Relaxed structures from a DFT study of perovskite SrTiO3 with 1 Cd for Sr in 4 formula units; stress-free

They can include metastable forms, forms that only their symmetry keeps from distorting, and reference structures, such as a clean host or a free molecule. Many lattices were held, and may come from another functional. Learned potentials proposed many of the starting structures, and made any amorphous part.

A crystal, started in the perovskite structure (CdSr3Ti4O12), loosely relaxed in PBEsol with the lattice free:
{"group": "Pm", "cell": {"a": 5.454, "b": 7.758, "c": 5.467, "beta": 90.03}, "sites": [["Cd", "1b", 0.9801, 0.5, 0.9981], ["O", "1a", 0.0307, 0, 0.4684], ["O", "1a", 0.4568, 0, 0.0337], ["O", "1b", 0.5593, 0.5, 0.9724], ["O", "1b", 0.9637, 0.5, 0.5607], ["O", "2c", 0.2056, 0.2972, 0.2084], ["O", "2c", 0.2738, 0.2495, 0.7179], ["O", "2c", 0.7134, 0.2459, 0.2775], ["O", "2c", 0.7635, 0.2138, 0.7686], ["Sr", "1a", 0.5013, 0, 0.5157], ["Sr", "1a", 0.9954, 0, 0.0166], ["Sr", "1b", 0.4855, 0.5, 0.4976], ["Ti", "2c", 0.491, 0.2525, 0.0091], ["Ti", "2c", 0.9903, 0.2507, 0.5153]]}

A crystal, started in the perovskite structure (1 Cd, 12 O, 3 Sr and 4 Ti atoms), relaxed in PBEsol with the lattice free:
20
Lattice="3.8467 3.8617 -0.0006 3.8479 -3.863 0.0005 0.0001 0.0011 -7.7849" pbc="T T T"
O 2.186 -1.991 -7.78
O 5.494 -1.994 -7.78
Sr 3.837 0.031 -7.747
Sr 7.682 0.002 -7.723
O 3.841 1.996 -6.107
O 5.543 -0.079 -5.85
O 2.139 -0.078 -5.848
Ti 1.93 1.905 -5.747
Ti 5.736 1.906 -5.749
O 3.842 -2.301 -5.447
Sr 3.838 -0.108 -3.85
O 2.274 2.001 -3.882
O 5.407 1.998 -3.882
Cd 3.835 3.74 -3.828
O 3.842 -2.308 -2.293
O 2.155 -0.077 -1.921
O 5.527 -0.078 -1.919
Ti 1.914 1.909 -1.882
Ti 5.754 1.91 -1.881
O 3.84 2.024 -1.647

A crystal, started in the perovskite structure (CdSr3Ti4O12), relaxed in r2SCAN+rVV10 with the lattice free:
{"group": "Cm", "cell": {"a": 7.737, "b": 7.711, "c": 7.783, "beta": 90.01}, "sites": [["Cd", "2a", 0.4855, 0.5, 0.5076], ["O", "2a", 0.2046, 0, 0.7072], ["O", "2a", 0.2051, 0, 0.299], ["O", "2a", 0.2595, 0.5, 0.2185], ["O", "2a", 0.2622, 0.5, 0.7864], ["O", "4b", 0.2434, 0.2167, 0.0013], ["O", "4b", 0.2593, 0.2945, 0.502], ["O", "4b", 0.4913, 0.2227, 0.25], ["O", "4b", 0.4914, 0.2214, 0.7538], ["Sr", "2a", 0.0005, 0, 0.0069], ["Sr", "2a", 0.0043, 0.5, 0.0048], ["Sr", "2a", 0.4879, 0, 0.5052], ["Ti", "4b", 0.2473, 0.2523, 0.2606], ["Ti", "4b", 0.2476, 0.2506, 0.7568]]}

A crystal, started in the perovskite structure (CdSr3Ti4O12), relaxed in LDA with the lattice free:
{"group": "Amm2", "cell": {"a": 7.689, "b": 7.626, "c": 7.66}, "sites": [["Cd", "2b", 0.5, 0, 0.9845], ["O", "4c", 0.2125, 0, 0.7616], ["O", "4c", 0.2989, 0, 0.2022], ["O", "4d", 0, 0.2138, 0.2442], ["O", "4e", 0.5, 0.2023, 0.7617], ["O", "8f", 0.2476, 0.2198, 0.4921], ["Sr", "2a", 0, 0, 0.0013], ["Sr", "2a", 0, 0, 0.5046], ["Sr", "2b", 0.5, 0, 0.4867], ["Ti", "8f", 0.2516, 0.2484, 0.7464]]}
